Relaxed structures: amorphous Al43B31Si18Ba8 oxynitride with 34% N

A learned potential made each cell by melting and quenching, and DFT then relaxed it at 0 K.

A cell of the glass, with its volume free (Al18B13Ba3N19O37Si8), relaxed in r2SCAN+rVV10:
98
Lattice="10.6058 0 0 0 10.6058 0 0 0 10.6058" pbc="T T T"
Al 1.651 5.859 0.011
B 5.26 0.047 0.106
O 5.687 8.124 0.374
O 8.876 8.338 0.421
O 7.298 2.018 0.523
Al 2.645 9.218 0.502
B 10.304 4.718 0.844
N 2.303 7.421 0.897
O 9.283 3.813 0.981
N 3.032 2.589 1.264
Al 7.583 4.886 1.399
N 5.207 0.696 1.475
N 1.017 4.639 1.454
B 6.06 7.861 1.638
O 10.44 9.798 1.696
Si 9.001 9.114 1.817
Si 3.568 1.041 1.943
N 6.822 6.653 1.933
O 2.38 10.454 1.872
O 7.772 10.182 1.964
Al 6.494 2.117 2.079
Si 1.649 3.213 2.161
O 6.456 3.82 2.235
B 2.261 7.317 2.255
O 0.62 2.028 2.372
Ba 4.449 5.225 2.512
Al 0.679 0.324 2.636
O 8.784 5.585 2.566
B 8.086 6.772 2.588
Si 6.291 10.351 2.667
N 5.633 8.775 2.768
N 8.782 7.957 3.129
N 2.361 7.056 3.523
O 3.521 1.319 3.556
N 6.453 1.116 3.655
O 2.28 3.598 3.703
Ba 0.172 5.474 4.108
O 10.527 0.081 4.179
Al 5.694 8.107 4.436
Si 3.097 2.444 4.64
O 5.521 6.343 4.621
Si 8.642 8.105 4.834
B 0.323 9.632 4.923
Al 2.398 7.85 5.172
Al 5.998 1.782 5.276
N 7.163 8.745 5.319
N 1.707 9.492 5.278
N 4.501 3.094 5.351
O 9.991 8.743 5.439
O 8.708 6.568 5.461
O 2.052 1.812 5.712
B 4.661 6.555 5.658
N 4.222 7.992 5.756
O 7.289 2.634 6.042
O 9.174 4.156 6.026
O 5.693 0.155 6.245
B 8.593 2.853 6.214
O 1.447 6.737 6.163
B 4.209 4.06 6.41
O 4.139 5.502 6.36
Al 1.751 0.214 6.452
O 9.512 1.94 6.608
Si 8.611 5.548 6.728
Si 6.927 9.664 6.693
Al 4.466 9.472 6.881
O 7.192 5.316 7.391
O 8.253 10.032 7.426
O 3.203 10.5 7.487
Ba 0.998 3.248 7.561
O 3.682 3.744 7.628
Al 0.795 6.963 7.725
O 5.876 8.909 7.814
N 0.516 0.152 7.852
Al 9.324 0.712 7.854
N 9.793 6.038 7.939
Al 3.595 5.232 8.643
O 0.075 8.372 8.684
O 2.037 6.197 8.799
B 0.654 9.678 8.769
O 9.617 3.849 8.976
Al 6.703 5.785 9.008
B 9.869 5.163 9.093
O 5.013 5.992 9.132
O 7.6 7.361 9.125
Al 2.866 0.378 9.164
N 8.622 1.372 9.373
O 2.602 2.083 9.48
Al 9.323 7.431 9.641
Al 6.496 8.738 9.551
O 1.568 9.833 9.794
N 6.511 10.536 10.015
B 7.504 0.96 10.134
Al 8.484 3.056 10.132
O 2.896 4.361 10.157
O 7.367 4.647 10.208
N 3.997 10.151 10.269
N 10.293 5.794 10.354
B 2.882 2.982 10.463

A cell of the glass, with its volume free (Al18B13Ba4N19O36Si7), relaxed in r2SCAN+rVV10:
97
Lattice="10.4273 0 0 0 10.4273 0 0 0 10.4273" pbc="T T T"
O 2.178 1.297 0.242
Al 0.36 7.903 0.392
Al 4.985 3.277 0.481
N 5.912 4.869 0.462
O 0.564 9.601 0.532
N 0.651 3.744 0.616
O 5.513 10.42 0.566
O 3.085 9.134 0.874
N 7.975 6.262 0.957
Si 1.888 10.369 1.005
N 9.416 1.842 1.082
Al 1.187 5.491 1.084
B 9.908 3.208 1.29
B 6.883 5.462 1.283
O 0.043 6.799 1.762
Al 5.658 0.745 2.118
O 5.184 2.482 2.102
O 9.237 4 2.252
O 3.649 6.839 2.309
O 2.089 4.991 2.447
Al 8.883 6.632 2.445
O 5.756 8.12 2.513
O 1.633 0.385 2.573
Al 9.009 0.905 2.606
Al 3.844 8.634 2.636
O 6.73 5.398 2.716
Al 5.257 6.432 3.044
N 7.263 0.416 3.09
B 2.977 5.818 3.11
O 8.504 8.236 3.206
O 4.485 10.301 3.175
B 1.233 9.76 3.426
Al 7.953 4.219 3.462
O 4.273 4.898 3.487
Al 6.885 9.059 3.454
N 2.136 8.712 3.617
Al 5.023 3.32 3.752
N 10.199 9.886 3.873
O 8.85 5.729 4.016
O 9.242 1.948 4.078
B 9.55 8.579 4.115
Ba 1.306 3.512 4.313
N 6.766 3.327 4.478
N 2.456 6.324 4.458
O 3.818 2.309 4.632
Al 7.337 1.609 4.72
N 4.799 7.149 4.705
B 2.038 7.722 4.662
Al 4.292 0.593 4.804
B 9.605 6.208 5.108
N 9.862 7.647 5.135
Al 9.868 0.749 5.241
B 3.712 6.344 5.191
O 6.53 8.806 5.243
O 5.893 0.907 5.525
B 5.659 7.747 5.624
O 10.024 5.303 5.994
N 1.701 8.115 6.044
O 3.823 9.932 6.015
O 0.716 1.499 6.139
N 8.315 0.763 6.282
B 0.322 8.085 6.282
O 3.789 5.697 6.39
Al 6.645 10.134 6.647
N 5.703 7.214 6.97
Al 2.731 9.234 7.142
Ba 7.751 4.558 7.269
B 4.844 6.007 7.261
O 10.204 8.338 7.49
B 8.789 1.284 7.552
Ba 4.158 2.356 7.623
O 7.517 8.77 7.649
Si 0.975 1.299 7.788
O 2.149 0.235 7.947
Ba 1.371 5.653 7.928
B 6.726 7.639 7.902
O 5.746 0.189 8.146
N 9.872 0.571 8.337
O 8.323 2.331 8.316
N 4.985 5.096 8.299
N 1.431 2.765 8.481
Al 9.091 9.237 8.509
O 3.111 8.298 8.561
O 9.363 5.559 9.023
N 6.953 6.816 9.031
Si 5.539 5.946 9.631
Si 6.201 0.577 9.662
O 7.796 0.122 9.757
Al 9.007 1.42 9.814
O 5.841 2.191 9.771
Si 8.443 6.591 9.811
O 9.255 8.059 9.888
Si 1.842 2.842 10.137
Si 3.137 7.8 10.08
O 3.335 3.512 10.321
N 1.768 6.833 10.336
O 4.584 7.114 10.259

A cell of the glass, with its volume free (Al18B13Ba3N19O37Si8), relaxed in r2SCAN+rVV10:
98
Lattice="10.3883 0 0 0 10.3883 0 0 0 10.3883" pbc="T T T"
O 2.196 0.698 0.239
O 4.593 2.465 0.241
O 7.329 6.094 0.204
Al 7.008 7.851 0.273
N 3.117 7.913 0.505
B 4.334 8.631 0.515
Si 1.044 5.779 0.615
Al 5.583 1.059 0.749
Al 5.949 5.041 0.817
N 9.936 5.024 0.756
Al 0.47 3.329 0.909
Al 3.422 3.631 0.853
Ba 9.961 9.658 1.13
N 5.356 7.862 1.262
N 9.511 2.179 1.353
O 7.095 4.055 1.562
O 4.315 5.062 1.578
Si 2.478 1.047 1.791
O 7.68 8.5 1.817
O 2.103 2.69 1.853
Al 3.527 6.713 1.885
O 6.707 1.474 2.072
Al 7.95 2.738 2.188
N 1.76 5.986 2.162
O 4.078 0.886 2.261
Si 6.247 8.422 2.627
N 1.548 0.15 2.888
O 5.729 9.864 3.216
O 8.685 0.096 3.423
O 3.671 7.368 3.501
B 4.586 0.427 3.567
Al 6.963 0.893 3.732
Si 1.349 5.513 3.71
O 10.192 4.939 3.827
O 6.311 7.52 3.937
B 2.201 9.893 3.913
O 7.96 2.549 3.983
B 9.211 5.851 4.129
O 2.038 4.099 4.248
O 7.875 5.375 4.298
N 9.351 7.217 4.422
O 3.509 10.202 4.359
N 5.296 1.322 4.539
Ba 0.235 2.077 4.454
B 8.823 10.115 4.701
O 1.76 8.842 4.753
Al 7.605 7.072 4.918
Si 3.021 7.611 4.929
O 1.659 6.558 4.992
B 4.787 2.486 5.124
Al 7.433 3.829 5.057
B 2.973 3.925 5.213
O 7.552 10.367 5.324
N 5.634 3.636 5.421
Al 0.164 8.13 5.42
O 9.893 9.79 5.413
O 3.68 5.039 5.602
N 3.347 2.593 5.66
B 4.959 4.744 6.005
N 4.013 8.19 6.134
Al 4.186 10.073 6.128
O 8.275 3.981 6.508
O 7.271 7.537 6.602
B 7.194 10.304 6.661
O 5.897 9.825 6.898
O 9.878 1.946 7.043
O 5.476 5.472 7.047
Al 5.57 8.012 7.044
B 3.164 2.079 7.063
O 10.131 7.716 7.146
N 3.49 0.763 7.48
N 8.065 0.266 7.692
Al 9.5 3.653 7.657
N 0.648 4.708 7.749
B 9.346 1.003 7.876
Al 8.463 7.739 7.945
O 2.842 3.017 8.049
Ba 6.048 2.741 8.233
O 3.127 5.644 8.294
Al 0.301 6.435 8.261
Si 2.081 4.369 8.543
Si 4.706 5.895 8.478
O 5.245 7.4 8.663
O 8.956 6.222 8.779
O 2.211 8.961 8.884
B 7.555 10.194 9.086
Al 3.089 0.041 9.219
O 9.793 0.948 9.18
N 8.481 3.605 9.262
N 7.746 8.779 9.278
O 5.277 4.868 9.565
B 2.133 7.997 9.846
N 7.076 0.859 9.942
N 1.043 7.037 9.851
Al 8.638 1.957 10.118
Si 8.637 5.119 10.056
N 1.925 4.284 10.284
O 4.57 9.912 10.325

A cell of the glass, with its volume free (Al18B13Ba3N19O37Si8), relaxed in r2SCAN+rVV10:
98
Lattice="10.6294 0 0 0 10.6294 0 0 0 10.6294" pbc="T T T"
Al 1.659 2.026 0.103
Al 6.988 4.528 0.199
O 0.971 0.438 0.311
Si 4.717 10.206 0.375
Al 4.633 2.666 0.458
O 8.718 4.484 0.515
B 9.695 8.732 0.722
O 3.299 9.538 0.748
O 5.808 9.07 0.827
N 6.332 6.242 1.026
O 5.123 0.97 1.146
Al 9.954 3.227 1.104
N 4.15 4.245 1.292
Al 2.386 4.621 1.322
N 9.396 1.509 1.498
O 1.369 3.062 1.642
Al 1.978 10.299 1.55
O 9.894 8.238 1.861
B 8.472 4.724 2.041
B 7.305 6.889 1.951
B 6.168 9.054 2.172
O 2.925 0.974 2.345
N 7.054 4.053 2.315
Al 5.424 5.01 2.336
O 8.34 6.117 2.427
O 9.649 4.139 2.604
N 7.222 8.203 2.551
O 1.841 5.522 2.73
B 8.822 1.172 2.771
Al 4.676 0.818 2.943
B 6.854 2.788 2.985
O 1.076 9.939 3.006
Al 1.872 2.136 3.054
O 5.442 9.836 3.083
Al 8.849 8.686 3.326
N 5.459 2.47 3.4
N 7.841 1.902 3.468
B 0.119 0.104 3.571
N 9.347 10.504 3.558
O 2.855 3.377 3.852
O 5.049 5.67 3.986
O 0.66 1.434 4.132
Si 1.969 4.862 4.17
Si 4.312 2.69 4.565
N 3.88 1.047 4.82
Ba 8.682 4.388 4.897
O 8.892 7.775 4.867
Ba 4.151 8.57 5.012
N 0.828 4.268 5.287
N 2.737 5.801 5.403
Si 4.402 5.371 5.456
Ba 7.528 0.77 5.665
B 2.826 0.893 5.753
Al 0.624 2.444 5.751
B 7.906 7.608 5.784
N 4.433 3.728 5.888
O 6.841 8.515 5.921
O 2.207 10.255 5.934
B 1.581 5.172 6.307
O 9.686 2.171 6.402
N 2.268 1.974 6.551
O 5.178 6.246 6.615
N 7.905 6.458 6.735
O 0.656 6.185 6.833
Si 3.301 3.2 7.153
O 5.097 9.947 7.207
O 1.882 8.18 7.325
O 7.308 2.86 7.49
B 0.754 7.421 7.471
Si 1.78 9.814 7.457
O 2.137 4.398 7.558
Al 9.486 6.056 7.648
Al 6.619 9.089 7.606
Si 6.473 6.263 7.658
O 8.234 9.638 7.88
Al 9.032 2.712 8.006
O 0.299 10.185 7.97
N 9.779 4.41 8.201
N 10.186 7.683 8.183
O 4.398 2.95 8.271
B 4.351 10.254 8.323
O 2.993 10.293 8.41
Si 9.66 9.255 8.548
Al 6.054 3.402 8.553
O 6.204 7.693 8.592
Al 0.759 4.375 9.034
N 6.337 5.24 8.996
O 9.172 1.42 9.157
O 5.105 10.403 9.443
O 3.866 6.887 9.822
B 2.851 6.14 9.996
O 0.387 3.037 10.124
Al 5.618 6.741 10.059
O 3.246 2.046 10.279
O 6.196 3.014 10.292
N 1.806 5.374 10.265
N 9.496 9.44 10.251
Al 9.756 0.673 10.581

A cell of the glass, with its volume free (Al18B13Ba4N19O36Si7), relaxed in r2SCAN+rVV10:
97
Lattice="10.4245 0 0 0 10.4245 0 0 0 10.4245" pbc="T T T"
Al 8.57 5.742 0.014
O 0.342 1.525 0.331
Ba 2.251 5.467 0.326
B 4.374 3.467 0.386
O 4.84 9.4 0.435
Si 9.407 2.296 0.749
Ba 6.152 1.058 0.831
O 7.121 5.36 0.834
Al 9.983 8.031 0.759
O 9.767 3.872 0.934
Si 1.198 0.293 1.097
O 9.718 6.338 1.317
Al 4.471 7.909 1.327
N 10.412 9.59 1.622
N 4.508 3.204 1.676
B 6.821 4.521 1.837
O 8.827 1.462 2.025
O 7.328 3.292 1.995
O 2.875 8.449 2.026
O 3.993 6.151 2.104
O 2.094 1.115 2.162
Al 9.986 4.838 2.416
O 7.998 9.025 2.631
B 5.205 6.22 2.668
N 5.718 7.557 2.846
Al 9.18 10.286 2.776
B 4.874 3.796 2.874
O 1.234 5.013 2.912
N 5.898 4.938 2.963
B 2.247 8.374 3.195
O 6.571 1.154 3.434
Al 7.957 2.428 3.511
Al 2.853 0.687 3.628
Si 7.171 8.04 3.61
N 9.172 3.98 3.841
O 1.933 9.605 3.928
O 4.485 0.155 3.984
O 4.404 3.297 4.053
N 1.966 7.331 4.143
B 5.679 0.724 4.322
O 9.041 0.867 4.278
N 8.013 6.683 4.253
Si 1.558 5.699 4.358
Al 7.011 5.034 4.517
O 7.002 3.239 4.865
O 2.61 1.867 5.014
O 6.821 8.951 4.993
B 9.547 4.521 5.076
Si 3.412 3.339 5.313
N 0.01 5.731 5.291
Ba 4.404 8.005 5.325
O 9.924 8.507 5.305
N 2.632 4.839 5.427
Si 9.206 7.054 5.415
Al 1.258 8.6 5.356
B 9.43 0.858 5.597
O 5.954 0.878 5.78
O 0.272 0.928 5.962
N 6.151 5.457 6.077
Al 6.167 2.658 6.262
Al 7.158 10.033 6.323
O 8.971 4.278 6.365
Al 1.915 1.012 6.462
O 8.468 0.734 6.585
O 4.429 2.991 6.611
N 2.174 9.622 6.623
O 1.811 7.306 6.877
N 8.762 6.782 7.118
Al 2.535 5.633 7.166
B 5.504 5.96 7.19
Al 7.511 5.095 7.344
Al 10.095 5.403 7.37
B 2.345 8.503 7.499
O 7.035 3.263 7.69
N 2.076 2.25 7.763
N 4.222 6.108 7.785
O 7.343 9.094 7.823
B 1.048 3.22 8.002
O 10.182 2.679 8.146
N 1.206 4.698 8.057
Al 3.794 2.42 8.334
Si 7.741 7.589 8.292
N 6.405 6.471 8.4
Ba 10.176 0.073 8.549
Al 8.559 3.057 8.544
O 4.523 0.886 8.766
N 2.951 8.461 8.764
O 8.738 4.85 8.86
B 4.974 6.53 9.005
N 4.098 3.687 9.558
Al 3.786 9.948 9.564
B 1.9 8.728 9.733
O 8.533 7.519 9.792
O 8.348 2.043 9.944
O 0.839 7.858 9.973
O 4.612 6.853 10.23
N 2.036 10.063 10.23

A cell of the glass, with its volume free (Al18B13Ba3N19O37Si8), relaxed in r2SCAN+rVV10:
98
Lattice="10.6544 0 0 0 10.6544 0 0 0 10.6544" pbc="T T T"
Ba 1.315 10.622 0.086
O 5.476 6.168 0.349
O 10.478 2.034 0.369
O 9.968 6.541 0.52
Al 7.785 9.104 0.58
O 2.808 2.218 0.658
O 7.386 0.176 0.809
B 5.766 2.609 1.12
O 6.877 3.353 1.234
N 9.494 3.941 1.402
B 9.865 2.537 1.503
Si 3.519 8.452 1.586
Si 5.907 6.898 1.724
O 7.274 7.853 1.736
Si 10.044 5.487 1.759
O 2.104 7.748 1.789
O 3.356 9.986 2.117
O 5.079 2.101 2.306
Al 3.195 2.508 2.328
Al 8.324 0.474 2.354
O 4.711 7.713 2.428
O 9.457 1.75 2.515
Al 7.586 4.364 2.532
O 0.845 5.687 2.458
O 6.239 5.629 2.645
O 8.706 5.875 2.69
N 9.193 9.516 2.671
N 3.385 4.203 2.998
N 2.022 1.382 3.107
B 10.481 9.609 3.09
Al 8.482 7.695 3.292
O 7.011 0.962 3.409
Al 1.245 7.461 3.367
N 1.076 9.471 3.55
Si 2.564 10.504 3.518
B 5.894 2.149 3.552
Al 5.012 4.794 3.626
Si 1.942 4.907 3.574
N 6.465 3.481 3.88
O 0.879 3.818 4.119
N 10.168 7.329 4.218
Al 0.977 2.124 4.338
N 2.21 6.329 4.462
N 7.408 7.959 4.675
B 6.779 0.769 4.765
N 3.506 10.403 4.879
N 5.502 1.518 4.964
B 9.854 6.29 4.998
O 10.302 1.154 5.13
O 5.103 5.634 5.113
B 4.503 0.431 5.477
O 7.55 0.228 5.674
Al 6.295 3.21 5.741
N 9.402 5.364 5.817
B 2.43 6.465 5.861
B 7.15 8.279 5.886
O 1.596 1.954 6.052
B 8.714 4.31 6.185
B 4.488 5.119 6.203
Ba 10.018 9.229 6.25
B 0.237 1.478 6.321
N 7.964 3.269 6.575
O 3.289 5.637 6.611
O 1.724 7.407 6.58
O 5.103 4.003 6.797
O 4.927 0.128 6.868
N 7.134 8.76 7.18
Al 6.737 10.564 7.233
N 10.529 1.51 7.676
Al 1.62 2.373 7.769
Al 8.801 2.165 7.976
O 1.563 4.087 7.973
Al 3.685 0.004 8.172
Al 1.868 7.783 8.259
O 2.514 9.395 8.393
N 7.435 1.029 8.467
O 5.437 6.731 8.458
Al 6.885 7.668 8.572
N 2.981 1.591 8.729
O 0.222 7.701 8.845
O 9.034 3.515 9.092
Ba 6.612 4.377 9.135
O 8.314 6.82 9.139
O 2.66 6.422 9.214
Si 2.154 4.818 9.264
O 5.024 10.416 9.471
O 3.604 4.136 9.69
Al 4.34 6.772 9.799
Si 9.652 7.44 9.853
Al 6.486 0.875 9.96
Si 3.69 2.482 9.991
O 6.482 8.736 10.027
B 5.123 9.194 10.093
Al 10.231 3.649 10.283
O 1.008 4.625 10.37
O 9.279 8.929 10.408
N 5.332 2.228 10.462
N 4.054 8.456 10.611
